Relaxed point defects in IrSeSn (Pbca)

Each is one defect in a periodic cell, named by the atoms that it adds and removes. Nearby atoms may have rearranged, and its site needn't be the most stable one. Unless it was free, the lattice is the bulk crystal's, which may come from another functional.

One Sn vacancy (Ir32Se32Sn31, charge +2), loosely relaxed in r2SCAN:
95
Lattice="0 12.765 0 -11.8586 6.3825 0 0 6.3825 12.7372" pbc="T T T"
Sn -2.182 4.031 0.087
Sn -3.749 7.227 0.075
Sn -2.172 10.424 0.069
Sn -3.743 13.612 0.073
Ir -10.587 6.336 0.697
Ir -7.192 9.55 0.705
Ir -10.598 12.749 0.698
Ir -7.195 15.931 0.706
Se -5.093 4.049 1.593
Se -6.766 7.244 1.597
Se -0.837 7.243 1.6
Se -11.019 10.431 1.59
Se -5.09 10.437 1.594
Se -6.759 13.625 1.593
Se -0.829 13.618 1.589
Se -11.031 16.807 1.579
Ir -1.273 3.155 2.484
Ir -4.678 6.356 2.491
Ir -1.272 9.551 2.483
Ir -4.657 12.738 2.481
Sn -9.683 7.263 3.104
Sn -8.084 10.438 3.103
Sn -9.663 13.623 3.102
Sn -8.111 16.812 3.101
Sn -3.749 8.725 3.244
Sn -2.187 5.528 3.263
Sn -2.179 11.923 3.258
Sn -3.753 15.109 3.271
Ir -10.572 9.654 3.806
Ir -7.22 6.425 3.903
Ir -7.189 12.804 3.895
Ir -10.59 15.982 3.872
Se -5.11 5.534 4.781
Se -6.83 8.746 4.817
Se -0.83 8.719 4.78
Se -11.023 11.93 4.754
Se -5.096 11.913 4.785
Se -6.764 15.115 4.77
Se -0.773 15.106 4.801
Se -11.041 18.283 4.759
Ir -1.259 6.408 5.666
Ir -4.677 9.591 5.659
Ir -1.27 12.786 5.678
Ir -4.663 15.993 5.661
Sn -8.106 11.897 6.303
Sn -9.654 15.083 6.265
Sn -8.143 18.309 6.294
Sn -3.747 7.222 6.432
Sn -2.198 10.408 6.434
Sn -3.754 13.623 6.44
Sn -2.159 16.792 6.434
Ir -10.59 12.712 7.069
Ir -7.199 15.941 7.073
Ir -10.699 18.978 7.083
Ir -7.152 9.562 7.177
Se -10.977 10.324 7.852
Se -0.832 7.241 7.956
Se -5.093 10.443 7.951
Se -6.778 13.635 7.957
Se -0.883 13.597 7.979
Se -11.004 16.791 7.977
Se -5.091 16.814 7.958
Se -6.772 20.016 7.983
Ir -1.277 9.561 8.838
Ir -4.68 12.739 8.843
Ir -1.24 15.926 8.836
Ir -4.657 19.106 8.846
Sn -9.675 19.97 9.429
Sn -8.11 10.445 9.505
Sn -9.684 13.61 9.474
Sn -8.093 16.804 9.486
Sn -3.745 8.702 9.644
Sn -3.74 15.117 9.628
Sn -2.166 18.299 9.616
Sn -2.209 11.918 9.658
Ir -10.576 22.346 10.194
Ir -7.197 12.809 10.259
Ir -10.59 16.001 10.252
Ir -7.191 19.178 10.262
Se -0.831 8.721 11.146
Se -11.022 11.9 11.121
Se -5.106 11.913 11.145
Se -6.755 15.109 11.142
Se -0.812 15.1 11.134
Se -6.769 21.485 11.149
Se -11.02 18.299 11.153
Se -5.09 18.295 11.153
Ir -4.663 9.603 12.028
Ir -1.263 12.79 12.038
Ir -4.658 15.986 12.039
Ir -1.257 19.174 12.023
Sn -9.669 21.503 12.634
Sn -8.101 11.923 12.667
Sn -9.664 15.088 12.659
Sn -8.106 18.309 12.664

One Sn vacancy (Ir32Se32Sn31, charge +4), relaxed in r2SCAN:
95
Lattice="0 12.765 0 -11.8586 6.3825 0 0 6.3825 12.7372" pbc="T T T"
Sn -2.181 4.023 0.087
Sn -3.748 7.224 0.079
Sn -2.172 10.414 0.065
Sn -3.744 13.613 0.069
Ir -10.585 6.333 0.703
Ir -7.185 9.545 0.709
Ir -10.604 12.742 0.694
Ir -7.187 15.929 0.703
Se -5.091 4.054 1.587
Se -6.767 7.246 1.602
Se -0.837 7.243 1.595
Se -11.021 10.442 1.576
Se -5.085 10.434 1.596
Se -6.756 13.623 1.593
Se -0.826 13.619 1.582
Se -11.029 16.804 1.579
Ir -1.267 3.154 2.488
Ir -4.685 6.355 2.493
Ir -1.266 9.548 2.479
Ir -4.653 12.734 2.48
Sn -9.673 7.265 3.105
Sn -8.082 10.439 3.102
Sn -9.653 13.631 3.086
Sn -8.108 16.814 3.098
Sn -3.742 8.723 3.24
Sn -2.174 11.923 3.25
Sn -2.193 5.528 3.252
Sn -3.759 15.107 3.26
Ir -10.575 9.668 3.78
Ir -7.22 6.422 3.908
Ir -7.186 12.807 3.896
Ir -10.592 15.984 3.873
Se -11.041 11.949 4.717
Se -5.113 5.534 4.78
Se -6.825 8.739 4.829
Se -0.832 8.723 4.774
Se -5.09 11.911 4.78
Se -6.762 15.113 4.768
Se -0.777 15.105 4.788
Se -11.039 18.285 4.766
Ir -1.261 6.415 5.658
Ir -4.68 9.597 5.651
Ir -1.264 12.796 5.673
Ir -4.668 15.995 5.656
Sn -8.07 11.891 6.301
Sn -9.653 15.077 6.251
Sn -8.15 18.3 6.293
Sn -3.758 7.219 6.427
Sn -2.196 10.414 6.427
Sn -3.764 13.627 6.434
Sn -2.176 16.796 6.408
Ir -10.595 12.665 7.062
Ir -7.203 15.931 7.078
Ir -10.715 18.977 7.093
Ir -7.125 9.552 7.195
Se -0.846 7.256 7.929
Se -5.075 10.454 7.944
Se -5.097 16.812 7.947
Se -11.088 10.516 8.028
Se -6.776 13.634 7.962
Se -0.919 13.586 7.972
Se -10.998 16.792 7.98
Se -6.789 20.016 7.994
Ir -1.267 9.552 8.828
Ir -4.676 12.737 8.839
Ir -1.249 15.923 8.814
Ir -4.664 19.1 8.84
Sn -8.082 10.44 9.517
Sn -9.661 13.612 9.485
Sn -8.088 16.797 9.491
Sn -9.665 19.941 9.451
Sn -3.737 8.698 9.637
Sn -3.762 15.118 9.639
Sn -2.189 18.316 9.63
Sn -2.215 11.901 9.669
Ir -10.585 15.989 10.247
Ir -10.559 22.349 10.181
Ir -7.188 12.811 10.263
Ir -7.188 19.173 10.265
Se -0.827 8.714 11.137
Se -11.007 11.9 11.146
Se -5.1 11.913 11.145
Se -6.754 15.107 11.149
Se -0.812 15.086 11.123
Se -11.022 18.281 11.155
Se -5.096 18.293 11.156
Se -6.765 21.48 11.153
Ir -4.66 9.603 12.022
Ir -1.259 12.786 12.035
Ir -4.658 15.987 12.043
Ir -1.251 19.159 12.012
Sn -9.659 21.494 12.644
Sn -8.09 11.924 12.673
Sn -9.655 15.083 12.661
Sn -8.103 18.302 12.674

One Sn vacancy (Ir32Se32Sn31, charge -2), loosely relaxed in r2SCAN:
95
Lattice="0 12.765 0 -11.8586 6.3825 0 0 6.3825 12.7372" pbc="T T T"
Sn -2.193 4.041 0.073
Sn -3.751 7.234 0.082
Sn -2.183 10.423 0.071
Sn -3.752 13.615 0.079
Ir -10.594 6.359 0.707
Ir -7.199 9.548 0.711
Ir -10.591 12.751 0.688
Ir -7.202 15.936 0.706
Se -5.102 4.039 1.606
Se -6.774 7.242 1.608
Se -0.837 7.237 1.594
Se -11.055 10.436 1.551
Se -5.1 10.431 1.597
Se -6.769 13.623 1.601
Se -0.848 13.626 1.595
Se -11.03 16.814 1.579
Ir -1.326 3.17 2.433
Ir -4.667 6.361 2.483
Ir -1.278 9.547 2.474
Ir -4.665 12.743 2.481
Sn -9.675 7.279 3.141
Sn -8.11 10.404 3.136
Sn -9.675 13.595 3.1
Sn -8.111 16.805 3.112
Sn -2.191 5.529 3.26
Sn -3.773 8.734 3.274
Sn -2.187 11.925 3.261
Sn -3.724 15.106 3.276
Ir -10.593 9.67 3.758
Ir -7.219 6.405 3.903
Ir -7.199 12.784 3.901
Ir -10.584 15.97 3.871
Se -5.101 5.534 4.781
Se -0.83 8.709 4.769
Se -11.01 11.895 4.752
Se -5.093 11.898 4.781
Se -6.754 15.103 4.775
Se -0.686 15.112 4.837
Se -11.038 18.27 4.759
Se -6.9 8.729 4.872
Ir -4.622 9.604 5.649
Ir -1.263 6.402 5.655
Ir -1.276 12.767 5.674
Ir -4.651 15.985 5.67
Sn -8.117 11.834 6.31
Sn -9.643 15.066 6.253
Sn -8.136 18.316 6.298
Sn -3.747 7.228 6.441
Sn -2.188 10.403 6.432
Sn -3.746 13.609 6.441
Sn -2.134 16.777 6.428
Ir -10.583 12.707 7.072
Ir -7.197 15.939 7.076
Ir -10.676 19.003 7.068
Ir -7.091 9.56 7.178
Se -10.94 10.292 7.845
Se -0.823 7.228 7.956
Se -5.055 10.441 7.977
Se -6.764 13.614 7.951
Se -0.855 13.613 7.974
Se -10.996 16.796 7.959
Se -5.09 16.822 7.964
Se -6.787 20.024 7.97
Ir -1.256 9.561 8.837
Ir -1.25 15.941 8.846
Ir -4.657 19.12 8.85
Ir -4.655 12.751 8.864
Sn -9.679 20.014 9.41
Sn -8.119 10.429 9.457
Sn -9.685 13.6 9.466
Sn -8.094 16.807 9.483
Sn -3.747 8.728 9.631
Sn -2.191 11.927 9.637
Sn -3.734 15.125 9.622
Sn -2.172 18.303 9.611
Ir -10.58 15.999 10.245
Ir -10.592 22.373 10.229
Ir -7.206 12.802 10.261
Ir -7.207 19.18 10.266
Se -0.833 8.728 11.139
Se -11.029 11.911 11.133
Se -6.762 15.109 11.146
Se -0.829 15.116 11.144
Se -11.017 18.32 11.131
Se -6.777 21.493 11.146
Se -5.106 11.919 11.155
Se -5.099 18.301 11.153
Ir -4.663 9.605 12.03
Ir -1.274 12.797 12.027
Ir -4.656 15.988 12.03
Ir -1.275 19.178 12.024
Sn -9.681 21.505 12.637
Sn -8.117 11.927 12.667
Sn -9.68 15.115 12.671
Sn -8.114 18.305 12.67

One Sn vacancy (Ir32Se32Sn31, charge +1, atomic moments summing to 0.8 μB), loosely relaxed in r2SCAN:
95
Lattice="0 12.765 0 -11.8586 6.3825 0 0 6.3825 12.7372" pbc="T T T"
Sn -2.181 4.035 0.091
Sn -3.752 7.231 0.076
Sn -2.172 10.425 0.071
Sn -3.748 13.614 0.073
Ir -10.593 6.346 0.701
Ir -7.191 9.55 0.701
Ir -10.596 12.748 0.696
Ir -7.195 15.932 0.703
Se -5.094 4.047 1.596
Se -6.769 7.24 1.596
Se -0.838 7.242 1.598
Se -11.023 10.434 1.587
Se -5.09 10.436 1.594
Se -6.765 13.624 1.593
Se -0.835 13.62 1.595
Se -11.026 16.808 1.576
Ir -1.272 3.16 2.488
Ir -4.674 6.358 2.489
Ir -1.27 9.552 2.481
Ir -4.662 12.74 2.481
Sn -9.679 7.262 3.116
Sn -8.081 10.431 3.105
Sn -9.668 13.617 3.099
Sn -8.106 16.808 3.102
Sn -3.752 8.726 3.248
Sn -2.186 5.53 3.265
Sn -2.183 11.924 3.263
Sn -3.745 15.109 3.269
Ir -10.567 9.656 3.807
Ir -7.219 6.417 3.9
Ir -7.194 12.801 3.895
Ir -10.583 15.98 3.872
Se -5.108 5.534 4.781
Se -6.831 8.741 4.816
Se -0.824 8.721 4.779
Se -11.024 11.926 4.754
Se -5.099 11.912 4.785
Se -6.755 15.112 4.771
Se -0.753 15.107 4.811
Se -11.039 18.278 4.759
Ir -1.262 6.41 5.664
Ir -4.664 9.594 5.659
Ir -1.272 12.78 5.678
Ir -4.653 15.994 5.663
Sn -8.114 11.885 6.302
Sn -9.651 15.07 6.26
Sn -8.147 18.308 6.292
Sn -3.749 7.225 6.437
Sn -2.193 10.405 6.436
Sn -3.752 13.62 6.442
Sn -2.148 16.792 6.439
Ir -10.594 12.706 7.072
Ir -7.196 15.942 7.07
Ir -10.698 18.975 7.081
Ir -7.141 9.563 7.168
Se -10.963 10.286 7.828
Se -0.83 7.237 7.96
Se -5.089 10.444 7.958
Se -6.778 13.63 7.954
Se -0.875 13.6 7.982
Se -11 16.784 7.973
Se -5.09 16.816 7.959
Se -6.78 20.012 7.976
Ir -1.272 9.561 8.842
Ir -4.678 12.745 8.848
Ir -1.246 15.934 8.846
Ir -4.663 19.112 8.847
Sn -9.686 19.982 9.425
Sn -8.111 10.441 9.494
Sn -9.691 13.605 9.474
Sn -8.093 16.804 9.481
Sn -3.744 8.709 9.64
Sn -3.734 15.119 9.625
Sn -2.17 18.301 9.616
Sn -2.207 11.922 9.652
Ir -10.581 22.357 10.207
Ir -7.203 12.808 10.259
Ir -10.587 16.002 10.252
Ir -7.2 19.178 10.261
Se -0.829 8.727 11.149
Se -11.03 11.903 11.126
Se -5.108 11.915 11.147
Se -6.753 15.11 11.139
Se -0.815 15.106 11.138
Se -11.024 18.302 11.15
Se -6.768 21.486 11.146
Se -5.098 18.299 11.153
Ir -4.661 9.605 12.029
Ir -1.269 12.795 12.035
Ir -4.656 15.99 12.035
Ir -1.267 19.18 12.026
Sn -9.672 21.501 12.631
Sn -8.11 11.923 12.667
Sn -9.664 15.094 12.663
Sn -8.11 18.308 12.663

One Sn vacancy (Ir32Se32Sn31, charge +3, atomic moments summing to 0.8 μB), relaxed in r2SCAN:
95
Lattice="0 12.765 0 -11.8586 6.3825 0 0 6.3825 12.7372" pbc="T T T"
Sn -2.176 4.027 0.089
Sn -3.75 7.225 0.078
Sn -2.168 10.415 0.066
Sn -3.747 13.612 0.073
Ir -10.591 6.339 0.703
Ir -7.183 9.547 0.702
Ir -10.597 12.743 0.695
Ir -7.189 15.933 0.704
Se -5.088 4.045 1.594
Se -6.767 7.244 1.599
Se -0.836 7.238 1.595
Se -11.024 10.436 1.579
Se -5.084 10.433 1.593
Se -6.762 13.624 1.591
Se -0.834 13.616 1.588
Se -11.023 16.807 1.579
Ir -1.27 3.154 2.484
Ir -4.682 6.354 2.492
Ir -1.264 9.548 2.482
Ir -4.663 12.736 2.48
Sn -9.675 7.265 3.112
Sn -8.082 10.437 3.099
Sn -9.663 13.628 3.089
Sn -8.106 16.814 3.101
Sn -3.744 8.72 3.24
Sn -2.191 5.525 3.253
Sn -2.183 11.92 3.252
Sn -3.744 15.104 3.264
Ir -10.571 9.663 3.795
Ir -7.219 6.424 3.905
Ir -7.193 12.806 3.893
Ir -10.589 15.983 3.875
Se -11.038 11.942 4.729
Se -5.113 5.531 4.78
Se -6.824 8.745 4.816
Se -0.831 8.72 4.777
Se -5.098 11.911 4.78
Se -6.758 15.113 4.767
Se -0.756 15.107 4.802
Se -11.048 18.285 4.764
Ir -1.264 6.413 5.66
Ir -4.673 9.594 5.653
Ir -1.274 12.79 5.676
Ir -4.663 15.991 5.657
Sn -8.088 11.891 6.295
Sn -9.647 15.085 6.255
Sn -8.146 18.307 6.295
Sn -3.758 7.221 6.426
Sn -2.196 10.411 6.43
Sn -3.766 13.62 6.434
Sn -2.168 16.792 6.411
Ir -10.6 12.69 7.064
Ir -7.199 15.934 7.077
Ir -10.71 18.98 7.09
Ir -7.134 9.559 7.177
Se -0.848 7.252 7.939
Se -5.078 10.443 7.947
Se -11.062 10.486 7.992
Se -6.782 13.631 7.959
Se -0.914 13.586 7.974
Se -11 16.795 7.98
Se -5.09 16.809 7.951
Se -6.779 20.017 7.984
Ir -1.269 9.556 8.834
Ir -4.683 12.735 8.842
Ir -1.24 15.925 8.818
Ir -4.664 19.101 8.841
Sn -9.667 19.947 9.443
Sn -8.08 10.44 9.51
Sn -9.671 13.614 9.481
Sn -8.087 16.799 9.488
Sn -3.741 8.698 9.64
Sn -3.753 15.112 9.633
Sn -2.19 18.309 9.628
Sn -2.22 11.905 9.666
Ir -10.583 15.997 10.25
Ir -10.555 22.352 10.185
Ir -7.196 12.81 10.263
Ir -7.191 19.178 10.262
Se -0.823 8.715 11.141
Se -11.012 11.904 11.143
Se -5.107 11.911 11.146
Se -6.751 15.107 11.144
Se -0.804 15.091 11.126
Se -11.022 18.289 11.154
Se -5.096 18.294 11.155
Se -6.762 21.481 11.153
Ir -4.656 9.603 12.026
Ir -1.262 12.79 12.032
Ir -4.652 15.986 12.036
Ir -1.258 19.164 12.015
Sn -9.661 21.492 12.648
Sn -8.099 11.925 12.673
Sn -9.658 15.09 12.665
Sn -8.104 18.303 12.667

One Sn vacancy (Ir32Se32Sn31, charge -1, atomic moments summing to 2.4 μB), relaxed in r2SCAN:
95
Lattice="0 12.765 0 -11.8586 6.3825 0 0 6.3825 12.7372" pbc="T T T"
Sn -2.182 4.035 0.078
Sn -3.747 7.229 0.078
Sn -2.173 10.418 0.07
Sn -3.751 13.612 0.078
Ir -10.595 6.353 0.702
Ir -7.191 9.553 0.704
Ir -10.595 12.746 0.691
Ir -7.2 15.937 0.706
Se -5.097 4.046 1.6
Se -6.771 7.245 1.6
Se -0.837 7.238 1.593
Se -11.031 10.434 1.573
Se -5.089 10.434 1.596
Se -6.769 13.626 1.597
Se -0.843 13.622 1.595
Se -11.023 16.81 1.582
Ir -1.292 3.164 2.468
Ir -4.671 6.363 2.486
Ir -1.271 9.549 2.475
Ir -4.663 12.743 2.482
Sn -9.682 7.258 3.123
Sn -8.089 10.423 3.111
Sn -9.675 13.614 3.103
Sn -8.111 16.809 3.112
Sn -2.191 5.534 3.26
Sn -3.753 8.734 3.265
Sn -2.182 11.923 3.264
Sn -3.737 15.11 3.267
Ir -10.576 9.655 3.795
Ir -7.217 6.417 3.9
Ir -7.198 12.795 3.898
Ir -10.585 15.982 3.877
Se -5.109 5.536 4.785
Se -6.854 8.739 4.842
Se -0.826 8.721 4.778
Se -11.025 11.918 4.75
Se -5.095 11.912 4.785
Se -6.761 15.111 4.778
Se -0.742 15.109 4.811
Se -11.024 18.29 4.764
Ir -1.266 6.408 5.659
Ir -4.648 9.602 5.654
Ir -1.273 12.778 5.669
Ir -4.651 15.989 5.665
Sn -8.112 11.885 6.311
Sn -9.674 15.082 6.288
Sn -8.158 18.335 6.299
Sn -3.748 7.227 6.442
Sn -2.183 10.406 6.444
Sn -3.74 13.616 6.444
Sn -2.144 16.787 6.437
Ir -10.586 12.697 7.068
Ir -7.198 15.95 7.071
Ir -10.673 19.015 7.066
Ir -7.134 9.568 7.171
Se -10.951 10.282 7.833
Se -0.823 7.215 7.961
Se -5.075 10.436 7.968
Se -6.769 13.632 7.957
Se -0.842 13.607 7.971
Se -11.023 16.772 7.963
Se -5.092 16.816 7.963
Se -6.77 20.017 7.975
Ir -1.247 15.928 8.845
Ir -1.274 9.528 8.851
Ir -4.665 12.744 8.853
Ir -4.658 19.116 8.853
Sn -9.684 20.007 9.38
Sn -8.118 10.442 9.49
Sn -9.69 13.594 9.469
Sn -8.116 16.809 9.475
Sn -3.745 8.717 9.639
Sn -2.182 11.914 9.628
Sn -3.732 15.116 9.622
Sn -2.169 18.291 9.614
Ir -10.584 22.362 10.22
Ir -7.202 12.807 10.263
Ir -10.588 15.972 10.259
Ir -7.202 19.18 10.261
Se -11.034 11.903 11.129
Se -6.758 15.115 11.138
Se -0.819 15.104 11.14
Se -11.016 18.305 11.126
Se -6.77 21.488 11.147
Se -0.834 8.717 11.154
Se -5.103 11.917 11.15
Se -5.098 18.298 11.153
Ir -4.663 9.605 12.033
Ir -1.269 12.791 12.025
Ir -4.653 15.987 12.033
Ir -1.274 19.173 12.028
Sn -9.677 21.498 12.631
Sn -8.115 11.928 12.669
Sn -9.672 15.106 12.661
Sn -8.116 18.308 12.661

One Sn vacancy (Ir32Se32Sn31, charge -3, atomic moments summing to 0.8 μB), relaxed in r2SCAN:
95
Lattice="0 12.765 0 -11.8586 6.3825 0 0 6.3825 12.7372" pbc="T T T"
Sn -2.197 4.041 0.063
Sn -3.748 7.232 0.08
Sn -2.183 10.417 0.072
Sn -3.75 13.613 0.08
Ir -10.589 6.361 0.711
Ir -7.2 9.551 0.71
Ir -10.589 12.75 0.684
Ir -7.21 15.935 0.709
Se -11.056 10.435 1.548
Se -5.108 4.038 1.608
Se -6.772 7.245 1.606
Se -0.833 7.236 1.591
Se -5.102 10.431 1.598
Se -6.77 13.622 1.601
Se -0.845 13.624 1.597
Se -11.028 16.816 1.584
Ir -1.337 3.168 2.418
Ir -4.664 6.362 2.481
Ir -1.279 9.546 2.473
Ir -4.663 12.744 2.482
Sn -9.677 7.285 3.147
Sn -8.114 10.404 3.138
Sn -9.677 13.598 3.105
Sn -8.114 16.808 3.117
Sn -2.19 5.527 3.255
Sn -3.773 8.734 3.276
Sn -2.183 11.926 3.266
Sn -3.724 15.107 3.276
Ir -10.592 9.677 3.753
Ir -7.215 6.408 3.899
Ir -7.199 12.783 3.9
Ir -10.584 15.974 3.875
Se -5.103 5.537 4.783
Se -0.827 8.71 4.773
Se -11.008 11.893 4.753
Se -5.089 11.9 4.782
Se -6.76 15.105 4.78
Se -0.68 15.118 4.842
Se -11.023 18.287 4.763
Se -6.901 8.732 4.873
Ir -4.61 9.608 5.649
Ir -1.264 6.398 5.653
Ir -1.272 12.772 5.672
Ir -4.652 15.984 5.672
Sn -8.119 11.838 6.31
Sn -9.665 15.076 6.281
Sn -8.146 18.339 6.301
Sn -3.743 7.23 6.444
Sn -2.177 10.406 6.439
Sn -3.737 13.61 6.444
Sn -2.135 16.774 6.425
Ir -10.581 12.701 7.074
Ir -7.2 15.947 7.075
Ir -10.663 19.024 7.062
Ir -7.083 9.57 7.176
Se -10.947 10.293 7.846
Se -0.821 7.211 7.961
Se -5.05 10.443 7.977
Se -6.761 13.618 7.953
Se -0.833 13.614 7.972
Se -11.019 16.775 7.954
Se -5.095 16.823 7.966
Se -6.778 20.035 7.968
Ir -1.267 9.531 8.846
Ir -1.252 15.939 8.847
Ir -4.65 12.752 8.866
Ir -4.654 19.121 8.853
Sn -9.676 20.024 9.374
Sn -8.121 10.43 9.451
Sn -9.686 13.591 9.469
Sn -8.116 16.809 9.475
Sn -3.75 8.732 9.632
Sn -2.176 11.918 9.624
Sn -3.733 15.125 9.623
Sn -2.172 18.298 9.615
Ir -10.592 22.372 10.23
Ir -7.204 12.801 10.261
Ir -10.587 15.972 10.252
Ir -7.206 19.178 10.262
Se -0.839 8.717 11.147
Se -11.027 11.906 11.139
Se -6.765 15.113 11.142
Se -0.828 15.111 11.144
Se -11.014 18.314 11.118
Se -6.783 21.491 11.145
Se -5.103 11.917 11.155
Se -5.098 18.301 11.154
Ir -4.672 9.602 12.034
Ir -1.273 12.793 12.022
Ir -4.655 15.986 12.029
Ir -1.275 19.17 12.029
Sn -9.686 21.503 12.633
Sn -8.116 11.929 12.668
Sn -9.685 15.122 12.668
Sn -8.116 18.306 12.665

One Ir vacancy (Ir31Se32Sn32, charge -3), loosely relaxed in r2SCAN:
95
Lattice="0 12.765 0 -11.8586 6.3825 0 0 6.3825 12.7372" pbc="T T T"
Sn -9.568 15.028 0.005
Sn -2.158 4.041 0.073
Sn -3.698 7.243 0.083
Sn -2.184 10.396 0.083
Sn -3.739 13.612 0.069
Ir -10.583 6.344 0.711
Ir -7.234 9.588 0.679
Ir -7.144 15.959 0.703
Se -6.704 13.603 1.515
Se -5.056 4.064 1.587
Se -0.641 7.191 1.632
Se -6.76 7.261 1.574
Se -10.997 10.443 1.635
Se -5.106 10.448 1.586
Se -0.825 13.611 1.598
Se -11.031 16.789 1.582
Ir -1.255 3.159 2.48
Ir -4.66 6.374 2.473
Ir -1.286 9.537 2.49
Ir -4.572 12.737 2.459
Sn -9.681 7.221 3.111
Sn -8.151 10.435 3.083
Sn -9.776 13.673 3.1
Sn -8.109 16.811 3.085
Sn -2.124 5.597 3.193
Sn -3.755 8.744 3.247
Sn -3.728 15.114 3.248
Sn -2.17 11.909 3.262
Ir -7.203 6.418 3.873
Ir -10.602 9.569 3.91
Ir -7.31 12.805 3.861
Ir -10.611 16.015 3.899
Se -6.788 15.101 4.746
Se -5.089 5.534 4.762
Se -6.778 8.736 4.757
Se -0.855 8.727 4.791
Se -11.042 11.906 4.775
Se -5.15 11.946 4.757
Se -0.851 15.099 4.793
Se -11.033 18.31 4.782
Ir -4.674 15.98 5.65
Ir -1.279 6.411 5.664
Ir -4.68 9.61 5.656
Ir -1.285 12.795 5.676
Sn -9.682 8.72 6.314
Sn -8.118 11.92 6.271
Sn -9.692 15.106 6.293
Sn -8.109 18.311 6.281
Sn -3.753 7.237 6.43
Sn -2.204 10.426 6.45
Sn -3.773 13.6 6.428
Sn -2.191 16.804 6.445
Ir -7.207 9.555 7.062
Ir -10.591 12.72 7.085
Ir -7.208 15.93 7.056
Ir -10.592 19.113 7.082
Se -6.763 13.616 7.941
Se -6.751 20.003 7.927
Se -0.832 7.218 7.972
Se -11.021 10.41 7.993
Se -5.102 10.43 7.959
Se -0.838 13.609 7.977
Se -11.033 16.802 7.956
Se -5.096 16.805 7.957
Ir -1.282 9.534 8.834
Ir -4.66 12.735 8.841
Ir -4.623 19.115 8.822
Ir -1.273 15.916 8.865
Sn -8.115 10.406 9.476
Sn -9.68 13.598 9.482
Sn -8.126 16.803 9.45
Sn -9.727 19.926 9.535
Sn -3.742 8.724 9.621
Sn -3.752 15.1 9.64
Sn -2.186 18.288 9.642
Sn -2.155 11.908 9.658
Ir -7.205 12.787 10.242
Ir -10.59 15.959 10.234
Ir -7.216 19.196 10.193
Ir -10.577 22.319 10.304
Se -0.824 8.706 11.143
Se -5.088 11.926 11.146
Se -6.778 15.113 11.127
Se -6.749 21.504 11.122
Se -11.01 11.882 11.155
Se -0.837 15.057 11.175
Se -5.144 18.315 11.167
Se -10.919 18.251 11.286
Ir -4.636 9.602 12.015
Ir -1.337 12.774 11.998
Ir -4.676 15.983 12.03
Ir -1.255 19.154 12.032
Sn -8.166 18.367 12.553
Sn -8.101 11.922 12.652
Sn -9.716 15.132 12.684

One Ir vacancy (Ir31Se32Sn32, charge -2, atomic moments summing to 0.9 μB), loosely relaxed in r2SCAN:
95
Lattice="0 12.765 0 -11.8586 6.3825 0 0 6.3825 12.7372" pbc="T T T"
Sn -2.153 4.043 0.074
Sn -3.694 7.242 0.081
Sn -2.178 10.391 0.081
Sn -3.744 13.612 0.068
Ir -10.594 6.339 0.708
Ir -7.243 9.585 0.678
Ir -7.147 15.963 0.706
Se -6.74 13.622 1.536
Se -5.055 4.071 1.585
Se -0.62 7.194 1.636
Se -6.763 7.268 1.574
Se -11 10.438 1.634
Se -5.116 10.446 1.582
Se -0.836 13.605 1.597
Se -11.024 16.783 1.578
Ir -1.253 3.154 2.481
Ir -4.661 6.38 2.471
Ir -1.275 9.537 2.489
Ir -4.632 12.746 2.462
Sn -9.685 7.216 3.107
Sn -8.146 10.426 3.089
Sn -9.769 13.659 3.141
Sn -8.106 16.814 3.088
Sn -2.123 5.596 3.187
Sn -3.749 8.745 3.244
Sn -3.735 15.122 3.244
Sn -2.187 11.909 3.257
Ir -7.203 6.422 3.874
Ir -10.601 9.567 3.908
Ir -7.275 12.801 3.859
Ir -10.608 16.009 3.896
Se -6.777 15.105 4.75
Se -5.09 5.535 4.76
Se -6.772 8.733 4.759
Se -0.854 8.728 4.788
Se -11.051 11.895 4.778
Se -5.138 11.936 4.762
Se -0.849 15.094 4.79
Se -11.035 18.302 4.782
Ir -4.667 15.985 5.65
Ir -1.281 6.414 5.662
Ir -4.674 9.611 5.653
Ir -1.287 12.791 5.669
Sn -9.679 8.718 6.312
Sn -8.119 11.92 6.278
Sn -9.688 15.111 6.302
Sn -8.111 18.309 6.281
Sn -3.757 7.233 6.432
Sn -3.768 13.606 6.435
Sn -2.184 16.804 6.444
Sn -2.197 10.423 6.453
Ir -7.202 9.553 7.062
Ir -10.596 12.722 7.076
Ir -7.2 15.932 7.056
Ir -10.596 19.112 7.08
Se -6.767 13.616 7.943
Se -6.762 20.007 7.934
Se -0.837 7.221 7.97
Se -11.016 10.41 7.986
Se -5.096 10.43 7.958
Se -0.842 13.608 7.973
Se -11.029 16.802 7.959
Se -5.092 16.808 7.956
Ir -1.273 9.537 8.84
Ir -4.664 12.736 8.841
Ir -4.645 19.122 8.833
Ir -1.268 15.917 8.862
Sn -8.111 10.407 9.476
Sn -9.683 13.595 9.48
Sn -8.117 16.797 9.453
Sn -9.725 19.927 9.528
Sn -3.74 8.729 9.621
Sn -3.748 15.1 9.638
Sn -2.187 18.289 9.634
Sn -2.155 11.911 9.662
Ir -7.205 12.789 10.244
Ir -10.586 15.957 10.235
Ir -7.203 19.193 10.21
Ir -10.577 22.324 10.295
Se -0.822 8.707 11.144
Se -11.021 11.882 11.15
Se -5.087 11.926 11.146
Se -6.773 15.109 11.128
Se -6.742 21.505 11.127
Se -0.832 15.054 11.17
Se -5.124 18.307 11.154
Se -10.907 18.245 11.29
Ir -4.634 9.606 12.019
Ir -1.325 12.777 12.003
Ir -4.674 15.987 12.031
Ir -1.266 19.155 12.032
Sn -8.202 18.359 12.537
Sn -8.106 11.926 12.652
Sn -9.721 15.125 12.686
Sn -9.569 21.432 12.714
